Relaxed structures from a DFT study of the Σ5 (210)[001] symmetric tilt grain boundary in fcc Au

They can include metastable forms and reference structures, such as a clean host or a free molecule. Learned potentials proposed many of the starting structures, and made any amorphous part.

One form of the boundary (Au136), relaxed in r2SCAN:
136
Lattice="10.3112 -4.6113 0 0 9.2226 0 0 0 25.7602" pbc="T T T"
Au 0.016 2.757 0.419
Au 4.124 2.806 0.409
Au 8.247 2.793 0.432
Au 2.049 7.363 0.43
Au 6.188 -1.86 0.547
Au 6.205 0.929 1.349
Au 8.263 -3.684 1.361
Au 2.018 0.923 1.353
Au 0.027 5.533 1.39
Au 4.107 5.532 1.352
Au 4.106 -0.929 2.306
Au 8.293 -0.923 2.302
Au 2.048 3.684 2.294
Au 6.204 3.69 2.302
Au 10.284 3.689 2.265
Au 4.123 1.86 3.108
Au 10.295 -2.757 3.236
Au 8.263 1.859 3.225
Au 2.064 6.43 3.223
Au 6.187 6.416 3.246
Au 1.994 -0.007 4.076
Au 6.246 -0.008 4.075
Au 4.122 4.523 4.153
Au 0.022 4.636 4.186
Au 8.237 4.633 4.178
Au 8.244 -1.821 5.042
Au 4.122 7.27 5.035
Au 0.002 7.404 5.026
Au 2.082 2.753 5.102
Au 6.164 2.751 5.107
Au 4.121 0.789 5.688
Au 2.217 5.438 6.033
Au 6.028 5.437 6.034
Au 0.042 0.924 6.078
Au 8.205 0.926 6.064
Au 2.102 -0.896 6.86
Au 6.145 -0.891 6.865
Au 0.003 3.685 6.904
Au 8.246 3.685 6.899
Au 8.085 -2.852 7.637
Au 0.153 6.377 7.625
Au 2.635 1.792 7.738
Au 5.598 1.789 7.744
Au 4.12 4.193 7.681
Au 2.635 6.403 8.796
Au 5.598 6.4 8.791
Au 4.12 -0.418 8.854
Au 0.153 1.765 8.91
Au 8.085 1.76 8.898
Au 8.246 -0.926 9.636
Au 0.003 8.296 9.631
Au 2.102 3.715 9.675
Au 6.145 3.72 9.67
Au 2.217 0.826 10.502
Au 6.028 0.825 10.501
Au 0.042 5.536 10.457
Au 8.205 5.537 10.471
Au 4.121 5.401 10.847
Au 6.164 -1.86 11.427
Au 2.082 7.364 11.433
Au 4.122 2.659 11.5
Au 0.002 2.793 11.509
Au 8.244 2.79 11.493
Au 0.022 0.025 12.349
Au 4.122 -0.088 12.382
Au 8.237 0.022 12.357
Au 1.994 4.604 12.459
Au 6.246 4.603 12.459
Au 8.263 -2.752 13.31
Au 2.064 1.819 13.312
Au 6.187 1.805 13.289
Au 10.295 1.855 13.299
Au 4.123 6.472 13.427
Au 6.204 -0.921 14.233
Au 4.106 3.682 14.229
Au 8.293 3.689 14.233
Au 2.048 8.295 14.241
Au 10.284 -0.922 14.27
Au 0.027 0.922 15.145
Au 4.107 0.921 15.182
Au 8.263 0.927 15.174
Au 2.018 5.534 15.182
Au 6.205 5.541 15.186
Au 6.188 2.751 15.988
Au 4.124 -1.805 16.126
Au 8.247 -1.819 16.103
Au 2.049 2.752 16.105
Au 0.016 7.368 16.116
Au 6.189 0.088 17.033
Au 4.065 4.619 16.956
Au 8.317 4.618 16.956
Au 2.074 -0.022 17.058
Au 10.289 -0.025 17.066
Au 10.309 -2.793 17.906
Au 6.189 -2.659 17.915
Au 2.067 6.432 17.922
Au 4.147 1.86 17.988
Au 8.23 1.859 17.982
Au 6.191 3.822 18.568
Au 4.283 -0.825 18.914
Au 8.094 -0.826 18.913
Au 2.106 3.685 18.944
Au 10.269 3.687 18.958
Au 4.166 5.503 19.746
Au 8.209 5.507 19.74
Au 2.065 0.926 19.779
Au 10.309 0.926 19.785
Au 10.158 -1.765 20.505
Au 2.226 7.463 20.517
Au 6.192 0.418 20.562
Au 4.713 2.822 20.624
Au 7.677 2.82 20.619
Au 4.713 -1.789 21.671
Au 7.677 -1.792 21.677
Au 6.192 5.029 21.734
Au 10.158 2.846 21.79
Au 2.226 2.852 21.778
Au 10.309 -3.685 22.511
Au 4.166 0.891 22.55
Au 2.065 5.537 22.516
Au 8.209 0.896 22.555
Au 10.269 -0.924 23.337
Au 2.106 -0.926 23.351
Au 4.283 3.786 23.381
Au 8.094 3.785 23.383
Au 6.191 -0.789 23.727
Au 8.23 -2.753 24.313
Au 4.147 6.471 24.308
Au 2.067 1.821 24.373
Au 10.309 1.819 24.389
Au 6.189 1.952 24.38
Au 2.074 4.59 25.237
Au 10.289 4.586 25.229
Au 4.065 0.008 25.34
Au 8.317 0.007 25.339
Au 6.189 4.7 25.262

One form of the boundary (Au28), relaxed in r2SCAN:
{"group": "P2_1/c", "cell": {"a": 4.124, "b": 26.752, "c": 5.051, "beta": 114.09}, "sites": [["Au", "4e", 0.0509, 0.0519, 0.604], ["Au", "4e", 0.1374, 0.6877, 0.2919], ["Au", "4e", 0.1569, 0.1576, 0.8143], ["Au", "4e", 0.2479, 0.5857, 0.4975], ["Au", "4e", 0.3523, 0.0173, 0.2021], ["Au", "4e", 0.4532, 0.12, 0.4087], ["Au", "4e", 0.4632, 0.7223, 0.8997]]}

One form of the boundary (Au28), relaxed in r2SCAN:
{"group": "Cmc2_1", "cell": {"a": 4.124, "b": 9.223, "c": 26.596}, "sites": [["Au", "4a", 0, 0.0219, 0.0179], ["Au", "4a", 0, 0.0791, 0.6203], ["Au", "4a", 0, 0.098, 0.2691], ["Au", "4a", 0, 0.122, 0.9155], ["Au", "4a", 0, 0.17, 0.3794], ["Au", "4a", 0, 0.1781, 0.7185], ["Au", "4a", 0, 0.2128, 0.1573], ["Au", "4a", 0, 0.2237, 0.8168], ["Au", "4a", 0, 0.2758, 0.4832], ["Au", "4a", 0, 0.3197, 0.0528], ["Au", "4a", 0, 0.3802, 0.5878], ["Au", "4a", 0, 0.424, 0.948], ["Au", "4a", 0, 0.4746, 0.3378], ["Au", "4a", 0, 0.4783, 0.6969]]}

One form of the boundary (Au116), relaxed in r2SCAN:
116
Lattice="8.249 0 0 0 9.2226 0 0 0 27.419" pbc="T T T"
Au 3.099 2.252 0.078
Au 7.213 2.364 0.091
Au 1.057 6.949 0.161
Au 5.128 6.945 0.18
Au 3.093 4.982 0.771
Au 1.004 0.529 0.985
Au 5.186 0.524 0.983
Au 7.219 5.136 0.952
Au 1.042 3.306 1.934
Au 5.148 3.313 1.935
Au 7.223 7.868 1.989
Au 3.091 8.258 2.179
Au 7.215 1.442 2.821
Au 1.559 6.014 2.807
Au 4.603 6.01 2.821
Au 1.703 1.077 3.649
Au 4.475 1.085 3.637
Au 7.208 5.499 3.698
Au 3.089 3.675 3.953
Au 0.387 7.962 4.473
Au 5.786 7.966 4.462
Au 0.387 3.351 4.767
Au 5.786 3.355 4.779
Au 3.089 8.287 5.287
Au 7.208 0.887 5.543
Au 1.703 5.688 5.592
Au 4.475 5.696 5.604
Au 1.559 1.402 6.434
Au 4.603 1.398 6.419
Au 7.215 6.053 6.419
Au 3.091 3.647 7.062
Au 7.223 3.257 7.251
Au 1.042 7.918 7.307
Au 5.148 7.924 7.305
Au 7.219 0.524 8.289
Au 1.004 5.14 8.256
Au 5.186 5.136 8.258
Au 3.093 0.371 8.469
Au 1.057 2.337 9.079
Au 5.128 2.334 9.06
Au 7.213 6.975 9.15
Au 3.099 6.863 9.163
Au 3.091 4.12 9.999
Au 7.223 4.127 10.044
Au 1.002 8.769 10.141
Au 5.183 8.773 10.153
Au 1.028 5.993 11.012
Au 5.16 5.982 11.02
Au 3.092 1.41 11.103
Au 7.219 1.399 11.056
Au 5.157 3.201 11.847
Au 1.03 3.212 11.894
Au 7.221 7.841 11.939
Au 3.089 7.852 11.93
Au 3.066 5.061 12.798
Au 7.247 5.065 12.809
Au 1.026 0.484 12.906
Au 5.158 0.491 12.951
Au 1.036 6.859 13.8
Au 5.15 6.971 13.787
Au 3.121 2.277 13.89
Au 7.192 2.274 13.871
Au 5.156 4.24 14.481
Au 1.03 4.087 14.661
Au 3.063 8.698 14.692
Au 7.245 8.694 14.694
Au 3.101 5.91 15.645
Au 7.207 5.916 15.643
Au 1.026 1.355 15.699
Au 5.158 0.964 15.888
Au 3.646 3.213 16.531
Au 6.69 3.209 16.516
Au 1.033 7.781 16.531
Au 3.774 8.138 17.346
Au 1.041 3.724 17.407
Au 6.546 8.146 17.358
Au 5.16 5.547 17.663
Au 2.463 1.256 18.171
Au 7.862 1.26 18.183
Au 2.463 5.868 18.488
Au 7.862 5.872 18.477
Au 5.16 0.936 18.997
Au 3.774 3.527 19.313
Au 6.546 3.535 19.301
Au 1.041 8.335 19.252
Au 1.033 3.17 20.129
Au 3.646 7.824 20.129
Au 6.69 7.82 20.143
Au 5.158 5.576 20.771
Au 3.101 1.299 21.015
Au 7.207 1.305 21.016
Au 1.026 5.966 20.961
Au 3.063 4.087 21.967
Au 7.245 4.083 21.965
Au 1.03 8.698 21.998
Au 5.156 8.852 22.179
Au 3.121 6.888 22.77
Au 7.192 6.885 22.789
Au 1.036 2.248 22.859
Au 5.15 2.36 22.872
Au 5.158 5.103 23.708
Au 1.026 5.095 23.753
Au 3.066 0.449 23.862
Au 7.247 0.454 23.851
Au 3.089 3.241 24.73
Au 7.221 3.23 24.721
Au 1.03 7.824 24.766
Au 5.157 7.812 24.813
Au 1.028 1.381 25.648
Au 5.16 1.371 25.639
Au 3.092 6.021 25.556
Au 7.219 6.01 25.603
Au 1.002 4.157 26.518
Au 5.183 4.162 26.507
Au 7.223 8.738 26.616
Au 3.091 8.731 26.661

The boundary's supercell (Au116), relaxed in r2SCAN:
116
Lattice="8.249 0 0 0 9.2226 0 0 0 27.4484" pbc="T T T"
Au 1.046 7.355 0
Au 5.15 7.363 0.036
Au 3.097 2.748 0.076
Au 7.224 2.748 0.061
Au 1.033 0.922 0.929
Au 5.163 0.916 0.88
Au 3.105 5.492 0.986
Au 7.22 5.492 0.995
Au 3.048 8.266 1.82
Au 7.273 8.263 1.81
Au 1.036 3.671 1.93
Au 5.165 3.594 1.967
Au 3.123 1.81 2.841
Au 7.201 1.815 2.845
Au 5.159 6.323 2.837
Au 1.043 6.434 2.792
Au 5.163 9.042 3.467
Au 1.03 0.02 3.753
Au 3.197 4.522 3.794
Au 7.133 4.523 3.796
Au 1.049 2.74 4.64
Au 3.043 7.422 4.628
Au 7.274 7.41 4.618
Au 5.165 3.259 5.396
Au 1.042 5.391 5.409
Au 3.626 0.871 5.462
Au 6.702 0.862 5.459
Au 1.036 0.788 6.54
Au 3.632 5.482 6.481
Au 6.703 5.473 6.486
Au 5.163 7.874 6.551
Au 3.04 2.816 7.316
Au 7.265 2.8 7.333
Au 1.036 7.357 7.296
Au 3.191 9.143 8.148
Au 1.022 4.639 8.193
Au 7.121 9.148 8.153
Au 5.16 4.439 8.482
Au 5.149 1.723 9.117
Au 3.115 6.434 9.096
Au 7.191 6.442 9.098
Au 1.036 1.836 9.156
Au 5.152 8.218 9.981
Au 1.029 8.295 10.009
Au 3.04 3.671 10.126
Au 7.269 3.666 10.138
Au 3.094 0.896 10.96
Au 7.211 0.893 10.952
Au 1.028 5.551 11.011
Au 5.154 5.541 11.066
Au 1.037 2.76 11.948
Au 5.143 2.766 11.911
Au 3.088 7.375 11.868
Au 7.217 7.374 11.88
Au 1.021 9.22 12.787
Au 5.157 9.218 12.79
Au 3.083 4.63 12.88
Au 7.22 4.631 12.882
Au 7.203 1.868 13.724
Au 3.099 1.859 13.761
Au 1.025 6.475 13.785
Au 5.152 6.475 13.801
Au 3.086 8.307 14.604
Au 1.029 3.73 14.719
Au 5.144 3.731 14.71
Au 7.215 8.3 14.654
Au 0.976 0.96 15.535
Au 5.2 0.956 15.544
Au 3.084 5.629 15.691
Au 7.213 5.551 15.655
Au 7.206 2.789 16.516
Au 3.09 2.9 16.561
Au 1.048 7.407 16.569
Au 5.126 7.412 16.565
Au 3.086 0.181 17.192
Au 1.116 4.7 17.52
Au 5.052 4.7 17.518
Au 7.219 9.202 17.477
Au 0.975 1.813 18.342
Au 5.206 1.801 18.352
Au 7.2 6.483 18.364
Au 7.207 3.832 19.133
Au 3.084 5.963 19.12
Au 1.547 8.361 19.184
Au 4.623 8.352 19.186
Au 1.546 3.75 20.211
Au 4.617 3.74 20.205
Au 3.086 1.349 20.275
Au 7.213 8.434 20.264
Au 7.213 1.866 21.021
Au 5.209 6.407 21.04
Au 0.984 6.423 21.057
Au 1.128 0.075 21.877
Au 5.058 0.08 21.872
Au 7.226 4.584 21.917
Au 3.089 4.783 22.206
Au 1.058 2.78 22.822
Au 5.134 2.789 22.82
Au 3.1 7.499 22.841
Au 7.213 7.386 22.88
Au 7.22 0.927 23.733
Au 3.097 1.005 23.706
Au 5.208 5.552 23.85
Au 0.98 5.556 23.862
Au 7.221 3.672 24.735
Au 1.038 8.329 24.676
Au 5.155 8.326 24.684
Au 3.095 3.682 24.79
Au 1.032 1.849 25.605
Au 5.161 1.847 25.592
Au 3.105 6.456 25.635
Au 7.212 6.463 25.672
Au 3.092 0.004 26.514
Au 7.228 0.003 26.511
Au 1.029 4.592 26.607
Au 5.166 4.593 26.604

The boundary's supercell (Au114), relaxed in r2SCAN:
114
Lattice="8.249 0 0 0 9.2226 0 0 0 27.4484" pbc="T T T"
Au 1.15 7.489 0.033
Au 7.331 2.848 0.094
Au 3.226 2.854 0.104
Au 5.275 7.504 0.068
Au 1.149 1.007 0.991
Au 3.222 5.65 0.973
Au 7.318 5.649 1
Au 5.304 0.998 1.056
Au 5.291 3.742 1.944
Au 1.129 3.775 1.916
Au 3.265 8.426 1.926
Au 7.282 8.429 1.995
Au 1.12 6.538 2.78
Au 3.314 1.898 2.86
Au 7.301 1.918 2.935
Au 5.294 6.577 2.869
Au 1.148 0.056 3.749
Au 3.28 4.658 3.692
Au 7.217 4.615 3.787
Au 1.262 2.754 4.644
Au 3.17 7.402 4.567
Au 7.355 7.418 4.698
Au 5.172 3.189 5.207
Au 6.504 0.741 5.313
Au 3.646 0.77 5.374
Au 1.112 5.379 5.42
Au 3.701 5.414 6.418
Au 0.884 0.724 6.456
Au 6.705 5.384 6.497
Au 5.139 7.819 6.551
Au 2.943 2.775 7.18
Au 7.103 2.673 7.287
Au 0.812 7.31 7.327
Au 3.05 9.052 8.07
Au 0.886 4.535 8.164
Au 7.006 9.116 8.187
Au 5.08 4.342 8.482
Au 2.978 6.334 9.027
Au 4.981 1.63 9.104
Au 0.936 1.725 9.094
Au 7.059 6.351 9.156
Au 4.998 8.126 9.981
Au 0.925 8.205 10.048
Au 7.17 3.535 10.137
Au 2.913 3.57 10.064
Au 2.969 0.792 10.968
Au 7.084 0.781 10.984
Au 0.917 5.448 11.018
Au 5.024 5.444 11.075
Au 0.935 2.633 11.934
Au 5.018 2.652 11.907
Au 2.969 7.27 11.9
Au 7.091 7.275 11.926
Au 5.022 9.103 12.85
Au 2.965 4.506 12.867
Au 7.11 4.505 12.884
Au 0.913 9.107 12.865
Au 2.974 1.719 13.792
Au 7.099 1.734 13.757
Au 0.918 6.375 13.818
Au 5.023 6.369 13.828
Au 0.931 3.574 14.724
Au 5.026 3.573 14.697
Au 7.1 8.216 14.715
Au 2.945 8.225 14.781
Au 7.12 5.448 15.64
Au 0.967 0.794 15.719
Au 4.984 0.797 15.651
Au 2.958 5.48 15.668
Au 7.129 2.685 16.505
Au 2.955 2.646 16.594
Au 4.935 7.324 16.584
Au 0.948 7.305 16.659
Au 4.969 4.564 17.416
Au 1.032 4.607 17.511
Au 7.101 9.167 17.473
Au 5.079 1.821 18.291
Au 0.894 1.804 18.422
Au 6.987 6.469 18.368
Au 3.077 6.034 18.931
Au 1.745 8.482 19.037
Au 7.136 3.844 19.144
Au 4.603 8.453 19.098
Au 4.548 3.808 20.142
Au 1.544 3.839 20.221
Au 7.365 8.498 20.18
Au 3.11 1.403 20.275
Au 5.306 6.447 20.904
Au 1.146 6.55 21.011
Au 7.437 1.913 21.051
Au 5.199 0.171 21.795
Au 1.243 0.107 21.911
Au 7.363 4.688 21.888
Au 3.169 4.881 22.206
Au 5.271 2.888 22.752
Au 7.313 7.498 22.818
Au 3.268 7.593 22.829
Au 1.19 2.871 22.88
Au 3.251 1.097 23.706
Au 7.324 1.018 23.773
Au 5.336 5.652 23.789
Au 1.079 5.688 23.861
Au 7.332 3.775 24.742
Au 1.165 8.442 24.708
Au 5.28 8.431 24.692
Au 3.225 3.779 24.799
Au 5.28 1.952 25.624
Au 3.231 6.571 25.631
Au 1.158 1.948 25.651
Au 7.314 6.589 25.658
Au 3.227 0.119 26.574
Au 7.336 0.116 26.589
Au 1.139 4.717 26.608
Au 5.284 4.717 26.591

The boundary's supercell (Au118), relaxed in r2SCAN:
118
Lattice="8.249 0 0 0 9.2226 0 0 0 27.4484" pbc="T T T"
Au 3.08 2.807 0.003
Au 7.211 2.811 0.025
Au 1.013 7.395 0.098
Au 5.163 7.404 0.121
Au 1.042 0.968 0.896
Au 5.126 0.969 0.895
Au 7.207 5.536 1.018
Au 3.087 5.512 1.071
Au 3.062 8.293 1.848
Au 1.021 3.687 1.92
Au 5.146 3.687 1.911
Au 7.242 8.295 1.864
Au 3.082 1.878 2.727
Au 7.211 1.864 2.719
Au 1.019 6.39 2.846
Au 5.149 6.36 2.897
Au 5.155 9.097 3.528
Au 1.03 9.188 3.662
Au 3.121 4.572 3.843
Au 7.17 4.573 3.796
Au 1.009 2.681 4.632
Au 5.153 2.87 4.622
Au 3.015 7.333 4.589
Au 7.286 7.331 4.608
Au 3.235 0.756 5.269
Au 7.086 0.767 5.275
Au 0.993 5.309 5.553
Au 6.528 5.521 6.465
Au 3.704 5.593 6.524
Au 5.162 7.984 6.481
Au 1.042 0.759 6.823
Au 2.791 3.036 6.913
Au 5.159 1.577 7.033
Au 7.538 3.015 7.014
Au 1.09 7.311 7.362
Au 1.067 4.646 8.336
Au 3.229 9.097 8.288
Au 7.11 9.079 8.263
Au 5.138 4.156 8.377
Au 7.16 6.343 9.087
Au 3.182 6.35 9.161
Au 1.055 1.868 9.293
Au 5.164 1.673 9.675
Au 1.039 8.23 10.026
Au 7.252 3.607 10.138
Au 5.179 8.129 10.072
Au 3.081 3.607 10.177
Au 5.182 5.425 10.997
Au 1.033 5.492 11.028
Au 2.998 0.809 11.112
Au 7.335 0.81 11.095
Au 3.106 7.296 11.882
Au 7.23 7.293 11.868
Au 1.039 2.751 12.017
Au 5.158 2.779 12.146
Au 5.167 9.193 12.825
Au 3.094 4.592 12.915
Au 7.235 4.588 12.906
Au 1.037 9.138 12.894
Au 1.038 6.412 13.749
Au 5.169 6.416 13.727
Au 3.086 1.818 13.845
Au 7.236 1.827 13.822
Au 3.123 8.254 14.619
Au 7.207 8.255 14.62
Au 1.042 3.687 14.742
Au 5.161 3.71 14.795
Au 1.007 0.928 15.588
Au 5.187 0.93 15.573
Au 3.103 5.535 15.635
Au 7.228 5.536 15.644
Au 1.038 7.358 16.443
Au 5.167 7.345 16.451
Au 7.23 2.833 16.57
Au 3.099 2.863 16.621
Au 3.094 0.126 17.253
Au 7.219 0.034 17.386
Au 1.079 4.65 17.52
Au 5.128 4.651 17.567
Au 0.963 1.892 18.332
Au 5.234 1.889 18.314
Au 3.096 6.353 18.346
Au 7.24 6.542 18.356
Au 1.163 8.456 18.999
Au 5.014 8.467 18.993
Au 7.256 3.913 19.277
Au 3.087 1.239 20.205
Au 4.545 3.63 20.249
Au 1.721 3.702 20.189
Au 7.207 8.464 20.548
Au 5.458 6.187 20.637
Au 0.711 6.207 20.738
Au 3.09 7.646 20.757
Au 7.159 1.912 21.086
Au 1.139 0.144 21.987
Au 5.02 0.126 22.012
Au 7.182 4.576 22.06
Au 3.11 5.067 22.101
Au 1.089 2.88 22.812
Au 5.067 2.873 22.885
Au 7.194 7.354 23.017
Au 3.085 7.549 23.399
Au 7.21 0.992 23.75
Au 3.07 1.093 23.796
Au 0.997 5.615 23.862
Au 5.168 5.616 23.902
Au 3.067 3.798 24.721
Au 7.216 3.731 24.752
Au 0.914 8.412 24.819
Au 5.251 8.414 24.836
Au 1.019 1.93 25.592
Au 5.143 1.927 25.606
Au 7.21 6.471 25.742
Au 3.091 6.444 25.871
Au 3.082 0.03 26.549
Au 7.212 0.084 26.618
Au 1.014 4.635 26.63
Au 5.155 4.63 26.639

The cleaved cell (Au116), relaxed in r2SCAN:
116
Lattice="8.249 0 0 0 9.2226 0 0 0 40.4484" pbc="T T F"
Au 1.129 0.768 6.859
Au 3.108 2.588 7.554
Au 7.402 2.59 7.568
Au 1.128 7.251 7.558
Au 1.13 4.526 8.217
Au 3.293 8.937 8.19
Au 7.212 8.936 8.185
Au 5.256 4.256 8.26
Au 3.321 6.208 8.946
Au 7.185 6.206 8.942
Au 5.251 1.526 9.026
Au 1.136 1.776 9.428
Au 5.256 8.068 9.968
Au 3.2 3.631 10.183
Au 7.311 3.628 10.193
Au 1.129 8.204 10.176
Au 3.263 0.809 11.026
Au 7.246 0.807 11.011
Au 5.257 5.444 10.997
Au 1.131 5.476 11.025
Au 3.212 7.255 11.878
Au 7.299 7.26 11.89
Au 1.144 2.709 12.035
Au 5.247 2.668 11.951
Au 1.125 9.13 12.833
Au 5.26 9.093 12.823
Au 3.214 4.535 12.906
Au 7.301 4.537 12.902
Au 3.207 1.746 13.816
Au 7.304 1.764 13.772
Au 1.128 6.365 13.793
Au 5.26 6.358 13.804
Au 3.199 8.168 14.627
Au 1.142 3.615 14.742
Au 5.25 3.604 14.746
Au 7.312 8.169 14.679
Au 1.074 0.822 15.544
Au 5.308 0.812 15.569
Au 7.312 5.42 15.653
Au 3.201 5.486 15.697
Au 7.306 2.656 16.549
Au 3.21 2.757 16.59
Au 1.169 7.265 16.574
Au 5.227 7.271 16.609
Au 3.183 0.043 17.206
Au 1.22 4.53 17.512
Au 5.161 4.562 17.546
Au 7.32 9.055 17.492
Au 1.077 1.665 18.345
Au 7.352 6.333 18.349
Au 5.315 1.647 18.401
Au 3.163 5.833 19.115
Au 7.306 3.704 19.167
Au 1.633 8.233 19.209
Au 4.664 8.226 19.231
Au 1.645 3.607 20.207
Au 4.696 3.619 20.216
Au 3.159 1.224 20.342
Au 7.263 8.276 20.255
Au 7.235 1.705 21.014
Au 1.012 6.257 21.031
Au 5.258 6.273 21.076
Au 7.26 4.435 21.933
Au 1.155 9.148 21.886
Au 5.121 9.131 21.913
Au 3.146 4.648 22.216
Au 1.094 2.652 22.816
Au 5.173 2.651 22.84
Au 3.124 7.365 22.85
Au 7.272 7.256 22.891
Au 7.266 0.818 23.733
Au 3.132 0.882 23.692
Au 1.027 5.434 23.857
Au 5.255 5.435 23.869
Au 7.266 3.564 24.729
Au 1.079 8.216 24.695
Au 5.196 8.215 24.697
Au 3.135 3.573 24.796
Au 1.084 1.753 25.603
Au 5.19 1.753 25.608
Au 3.138 6.363 25.625
Au 7.265 6.37 25.688
Au 3.138 9.152 26.505
Au 7.263 9.163 26.478
Au 1.063 4.523 26.603
Au 5.215 4.523 26.605
Au 3.138 2.703 27.515
Au 7.263 2.691 27.467
Au 1.101 7.306 27.453
Au 5.177 7.307 27.453
Au 1.08 0.877 28.346
Au 5.197 0.876 28.348
Au 3.139 5.404 28.422
Au 7.263 5.394 28.475
Au 7.264 8.198 29.207
Au 3.139 8.215 29.319
Au 1.088 3.61 29.427
Au 5.188 3.609 29.428
Au 3.138 1.826 30.238
Au 7.263 1.837 30.205
Au 1.087 6.357 30.156
Au 5.189 6.357 30.155
Au 1.022 9.117 30.955
Au 5.258 9.117 30.958
Au 7.269 4.51 31.531
Au 1.794 4.447 32.136
Au 4.499 4.448 32.146
Au 3.145 6.956 32.197
Au 0.411 2.181 32.687
Au 5.881 2.182 32.693
Au 0.387 6.722 32.848
Au 5.904 6.725 32.844
Au 3.146 2.191 33.051
Au 7.27 9.073 33.145
Au 1.786 9.054 33.585
Au 4.503 9.054 33.589

The cleaved cell (Au116), relaxed in r2SCAN:
116
Lattice="8.249 0 0 0 9.2226 0 0 0 40.4484" pbc="T T F"
Au 6.837 0.555 7.183
Au 1.364 5.157 7.209
Au 4.12 0.57 7.366
Au 4.083 5.18 7.4
Au 5.485 2.849 7.699
Au 2.716 7.464 7.659
Au 1.346 0.602 7.825
Au 6.857 5.215 7.848
Au 8.218 7.492 7.806
Au 8.227 2.876 7.86
Au 2.815 2.894 8.546
Au 5.382 7.515 8.545
Au 3.133 0.029 9.902
Au 7.246 0.056 9.858
Au 5.084 4.639 9.931
Au 0.967 4.664 9.888
Au 0.997 1.876 10.613
Au 5.161 1.894 10.641
Au 3.051 6.503 10.627
Au 7.217 6.49 10.603
Au 5.164 8.292 11.546
Au 3.048 3.688 11.572
Au 7.181 3.694 11.61
Au 1.029 8.298 11.572
Au 3.072 0.969 12.542
Au 7.212 0.977 12.506
Au 0.996 5.589 12.534
Au 5.137 5.579 12.567
Au 1.016 2.825 13.443
Au 3.085 7.42 13.423
Au 7.197 7.423 13.426
Au 5.116 2.825 13.457
Au 5.15 0.027 14.328
Au 1 0.03 14.35
Au 3.059 4.652 14.38
Au 7.202 4.657 14.402
Au 7.192 1.886 15.236
Au 3.07 1.872 15.275
Au 1.012 6.481 15.286
Au 5.134 6.48 15.298
Au 3.071 8.304 16.141
Au 1.009 3.739 16.229
Au 5.128 3.739 16.225
Au 7.199 8.299 16.196
Au 0.955 0.957 17.069
Au 5.183 0.951 17.062
Au 3.069 5.616 17.205
Au 7.197 5.552 17.167
Au 7.195 2.779 18.02
Au 3.066 2.883 18.045
Au 1.032 7.388 18.086
Au 5.107 7.389 18.079
Au 3.068 0.169 18.717
Au 1.102 4.675 19.037
Au 5.041 4.668 19.029
Au 7.192 9.179 19.002
Au 5.187 1.801 19.847
Au 0.946 1.796 19.867
Au 7.189 6.452 19.885
Au 3.078 5.97 20.603
Au 7.196 3.795 20.655
Au 1.533 8.352 20.705
Au 4.619 8.358 20.7
Au 4.603 3.744 21.711
Au 1.546 3.751 21.716
Au 3.075 1.351 21.782
Au 7.204 8.423 21.78
Au 7.209 1.847 22.576
Au 0.97 6.413 22.576
Au 5.198 6.409 22.556
Au 1.12 0.071 23.395
Au 5.039 0.079 23.385
Au 7.207 4.576 23.423
Au 3.082 4.797 23.707
Au 1.054 2.79 24.34
Au 5.114 2.788 24.339
Au 7.205 7.401 24.4
Au 3.084 7.504 24.361
Au 3.081 1.007 25.247
Au 7.207 0.941 25.28
Au 0.967 5.572 25.369
Au 5.196 5.571 25.369
Au 7.197 3.704 26.232
Au 1.035 8.362 26.203
Au 5.132 8.358 26.184
Au 3.091 3.702 26.275
Au 1.017 1.894 27.118
Au 5.142 1.883 27.126
Au 3.089 6.499 27.141
Au 7.206 6.526 27.171
Au 7.202 0.059 28.024
Au 3.095 0.033 28.059
Au 5.141 4.638 28.107
Au 1.016 4.657 28.069
Au 3.093 2.809 29.032
Au 7.171 2.792 29.009
Au 1.064 7.415 28.993
Au 5.126 7.434 29.002
Au 1.072 0.993 29.86
Au 5.097 0.971 29.903
Au 3.128 5.582 29.921
Au 7.153 5.613 29.895
Au 0.967 3.748 30.704
Au 7.254 8.374 30.674
Au 5.139 3.64 30.947
Au 3.083 8.254 30.929
Au 7.043 1.821 31.884
Au 1.178 6.43 31.87
Au 3.22 1.663 31.985
Au 4.993 6.272 32
Au 3.01 4.425 32.582
Au 7.256 4.604 32.61
Au 5.208 9.039 32.561
Au 0.965 9.219 32.588
Au 7.237 7.328 33.238
Au 0.984 2.708 33.266
